Relaxed structures: amorphous Zr66Al34 oxide

A learned potential made each cell by melting and quenching, and DFT then relaxed it at 0 K.

A cell of the glass, with its volume free (Al12O64Zr23), relaxed in r2SCAN+rVV10:
99
Lattice="10.5475 0 0 0 10.5475 0 0 0 10.5475" pbc="T T T"
O 5.838 9.667 0.018
O 10.427 7.429 0.109
O 3.504 4.665 0.581
O 10.254 1.626 0.731
O 5.366 3.019 0.662
O 1.462 10.119 0.772
O 8.026 10.332 0.933
Zr 6.16 1.069 0.988
O 0.824 5.357 1.008
Zr 0.995 3.298 1.328
Zr 5.579 4.984 1.281
O 7.775 2.562 1.415
O 4.233 0.261 1.535
Al 2.505 5.93 1.573
Zr 4.692 8.733 1.607
Zr 9.935 10.123 1.566
Al 10.433 6.84 1.808
Al 2.451 0.137 2.232
O 4.142 6.618 2.206
O 9.369 8.252 2.342
O 2.205 1.902 2.548
O 1.503 7.269 2.472
O 6.351 8.73 2.743
Al 8.786 2.313 2.827
O 2.208 4.597 2.795
O 6.593 5.966 2.796
O 10.308 3.235 2.909
O 9.474 5.881 2.975
O 3.274 9.245 3.036
O 9.156 0.639 3.152
O 6.493 1.059 3.172
O 4.894 4.049 3.262
O 0.824 10.053 3.263
Zr 7.967 7.263 3.584
Al 6.793 10.016 3.908
Zr 2.94 3.192 3.979
O 8.107 3.373 4.081
Zr 4.843 6.023 4.2
Zr 1.835 8.34 4.246
Zr 6.226 2.769 4.454
Zr 10.145 4.606 4.462
O 4.252 1.753 4.637
O 8.219 9.205 4.577
Al 9.869 10.234 4.553
O 3.234 7.034 5.009
O 6.203 7.183 5.116
O 1.44 3.765 5.233
O 5.648 9.763 5.273
O 8.672 6.203 5.402
O 0.649 6.265 5.414
O 0.139 8.809 5.383
Al 4.254 0.22 5.457
O 2.617 10.033 5.545
O 3.875 4.604 5.58
O 9.915 0.899 5.746
O 6.261 4.507 5.763
O 6.629 1.715 6.056
O 9.619 3.696 6.289
Zr 2.181 5.409 6.436
Zr 9.878 7.509 6.713
Zr 6.335 8.391 6.757
Al 10.226 2.122 6.861
Zr 8.021 4.804 6.869
Al 2.305 0.338 7.054
Al 5.06 4.902 7.09
O 4.096 0.644 7.201
O 8.252 8.528 7.356
O 1.314 1.687 7.468
O 3.752 5.852 7.821
O 6.454 6.056 7.784
Zr 6.137 1.782 7.95
O 4.692 8.188 8.013
O 4.794 3.428 8.052
O 1.418 4.639 8.091
O 9.219 5.894 8.14
O 0.832 7.523 8.064
O 6.351 10.154 8.051
O 7.433 3.42 8.224
O 9.584 1.888 8.527
O 2.151 10.106 8.642
Zr 4.408 9.946 9.057
Al 3.924 6.94 9.223
Zr 0.371 5.659 9.426
Zr 0.616 1.078 9.47
Al 6.924 6.291 9.511
Zr 7.883 9.641 9.548
O 4.708 1.325 9.599
O 7.254 1.322 9.677
O 10.037 9.871 9.715
Zr 3.816 3.157 9.835
O 7.678 7.776 9.882
Zr 1.381 8.528 9.888
O 2.294 6.619 10.019
Zr 8.392 3.051 10.07
O 10.176 3.9 10.187
O 2.048 2.363 10.271
O 5.291 6.443 10.268
O 3.533 8.559 10.324
O 7.311 4.894 10.53

A cell of the glass, with its volume free (Al12O64Zr23), relaxed in r2SCAN+rVV10:
99
Lattice="10.5091 0 0 0 10.5091 0 0 0 10.5091" pbc="T T T"
O 8.359 5.764 0.081
Zr 10.216 5.344 0.208
O 0.403 7.311 0.186
Al 1.333 1.055 0.316
O 4.805 2.473 0.251
O 5.554 5.142 0.417
O 3.023 8.023 0.353
O 6.589 7.832 0.475
O 1.966 5.221 0.709
Zr 10.034 8.829 1.287
O 8.167 9.951 1.361
O 0.672 10.454 1.441
O 7.63 2.947 1.468
O 1.91 2.153 1.552
O 4.036 9.831 1.775
Zr 3.864 1.352 1.851
O 3.773 3.887 2.026
Zr 5.866 3.976 2.081
O 10.287 4.658 2.218
Zr 3.025 7.886 2.343
O 4.891 6.811 2.535
O 9.545 2.079 2.625
Zr 6.808 7.619 2.569
O 8.88 7.626 2.561
Al 8.805 3.778 2.714
Zr 1.873 4.56 2.665
O 7.469 5.234 2.727
Zr 7.981 0.703 2.856
O 1.07 8.157 2.91
O 5.544 1.96 2.952
Zr 0.668 1.128 3.305
O 6.693 9.418 3.434
O 9.649 10.111 3.484
O 2.824 6.102 3.618
O 2.743 0.758 3.733
O 1.623 3.104 3.923
O 5.479 4.417 4.133
Al 4.677 6.1 4.238
O 3.581 8.544 4.197
O 8.141 3.511 4.399
Zr 9.761 7.987 4.423
Al 7.319 5.165 4.607
O 6.362 6.824 4.563
Al 3.596 10.178 4.78
O 7.521 0.895 4.86
O 0.6 6.368 4.921
O 5.118 0.391 5.181
O 0.078 1.758 5.166
Zr 5.454 2.436 5.181
O 8.714 6.233 5.243
Al 6.692 9.797 5.183
Zr 2.162 7.559 5.454
Al 1.815 2.667 5.609
O 8.243 8.832 5.639
O 3.663 3.051 5.796
O 0.493 8.809 5.816
O 3.934 6.183 5.882
Zr 8.771 2.085 6.065
O 6.826 5.079 6.336
O 5.781 8.739 6.352
O 3.017 9.598 6.364
O 1.44 4.142 6.576
Zr 10.311 5.617 6.699
Zr 7.245 7.189 6.707
O 6.605 2.458 6.849
O 1.693 1.649 7.04
O 9.498 3.706 7.123
O 1.784 6.652 7.217
O 9.183 0.622 7.298
Zr 3.274 4.84 7.255
Al 4.579 9.507 7.316
O 9.271 7.116 7.545
Zr 9.603 9.207 7.692
O 4.434 0.716 7.83
Al 6.472 4.45 7.898
Zr 2.281 0.176 8.193
O 7.515 8.852 8.173
O 4.821 3.845 8.279
Zr 0.592 3.051 8.42
O 1.096 9.031 8.435
O 6.512 6.202 8.461
O 3.72 8.853 8.706
O 0.468 5.273 8.807
Zr 5.705 1.821 8.995
O 3.452 5.916 9.021
O 2.447 3.389 9.054
O 7.142 3.544 9.209
Zr 1.92 7.287 9.245
O 0.674 1.168 9.257
O 7.582 1.177 9.712
O 9.429 9.283 9.819
Zr 7.375 9.6 9.997
O 5.487 10.39 10.065
O 9.878 3.26 10.155
Al 6.739 6.238 10.184
O 2.886 0.408 10.254
Al 8.217 2.731 10.281
Zr 3.66 4.345 10.363
Al 3.997 9.484 10.425

A cell of the glass, with its volume free (Al12O64Zr23), relaxed in r2SCAN+rVV10:
99
Lattice="10.4758 0 0 0 10.4758 0 0 0 10.4758" pbc="T T T"
O 0.659 7.854 0.036
O 1.173 5.135 0.121
O 4.636 3.747 0.341
O 3.85 9.537 0.283
O 7.11 3.84 0.548
O 0.669 0.144 0.642
O 8.422 1.51 0.692
O 5.4 6.884 1.02
Zr 2.702 0.417 1.135
Al 5.027 8.634 1.139
O 6.352 9.819 1.306
O 4.747 1.421 1.436
Al 0.323 8.988 1.409
O 9.544 5.319 1.465
O 9.004 9.168 1.57
Al 0.897 4.425 1.739
O 0.042 2.823 1.757
O 2.618 3.873 1.796
O 2.004 9.146 2.034
Zr 8.363 3.355 2.123
Zr 4.543 3.325 2.478
Al 6.024 0.568 2.609
O 5.599 4.905 2.723
O 6.636 2.264 2.835
O 0.123 7.684 2.788
O 4.495 8.326 2.835
Al 5.04 6.551 2.925
O 2.172 1.276 2.997
Al 9.691 6.046 3.173
O 0.783 5.188 3.346
Al 0.344 1.77 3.425
Zr 2.205 7.864 3.523
O 10.394 0.02 3.573
O 8.334 4.843 3.57
O 3.332 6.142 3.58
Zr 9.031 9.157 3.718
O 9.08 2.271 3.762
O 7.335 10.338 3.758
O 4.893 0.521 4.046
O 3.748 3.206 4.332
O 6.176 7.106 4.268
O 8.994 6.958 4.554
O 3.041 9.359 4.649
Zr 2.243 4.586 4.708
Zr 3.018 1.144 4.882
Zr 7.479 1.74 4.934
O 1.104 2.685 4.901
Zr 5.244 8.941 4.895
O 6.557 3.553 5.15
Zr 7.273 5.582 5.248
O 1.326 7.565 5.378
O 9.353 9.185 5.784
O 0.622 5.091 6.072
O 1.536 0.252 6.245
O 6.564 9.554 6.202
O 9.099 1.638 6.314
O 3.129 5.296 6.394
Zr 9.905 7.219 6.426
O 4.304 7.797 6.351
O 5.66 5.364 6.519
O 6.253 1.656 6.632
O 3.359 2.391 6.579
Zr 2.507 8.815 6.613
O 8.58 4.382 6.736
O 3.979 10.405 6.737
Zr 5.192 3.389 6.759
Zr 10.352 3.3 6.922
O 7.944 6.987 6.923
Zr 10.103 0.034 7.129
Al 4.367 6.31 7.428
Al 1.71 5.54 7.522
O 0.457 8.604 7.65
Zr 5.786 0.005 7.785
Zr 2.678 1.197 8.098
O 0.609 1.647 8.09
O 2.539 7.089 8.135
O 1.626 3.906 8.213
O 0.088 6.164 8.236
Al 8.003 4.187 8.398
Al 7.288 7.393 8.527
O 6.345 3.61 8.576
O 2.378 9.731 8.648
O 5.625 6.764 8.668
O 4.025 4.984 8.808
O 4.544 1.608 8.883
O 9.422 3.36 8.991
O 6.587 9.005 8.968
O 9.442 0.06 9.077
Al 1.519 8.255 9.079
O 7.017 0.906 9.164
O 7.829 5.683 9.337
O 8.637 7.924 9.666
Zr 2.708 3.954 10.018
Zr 10.212 1.683 10.131
O 2.157 1.952 10.129
Zr 5.759 5.355 10.12
Zr 9.796 6.266 10.09
Zr 6.076 2.192 10.272
Zr 7.964 9.81 10.355
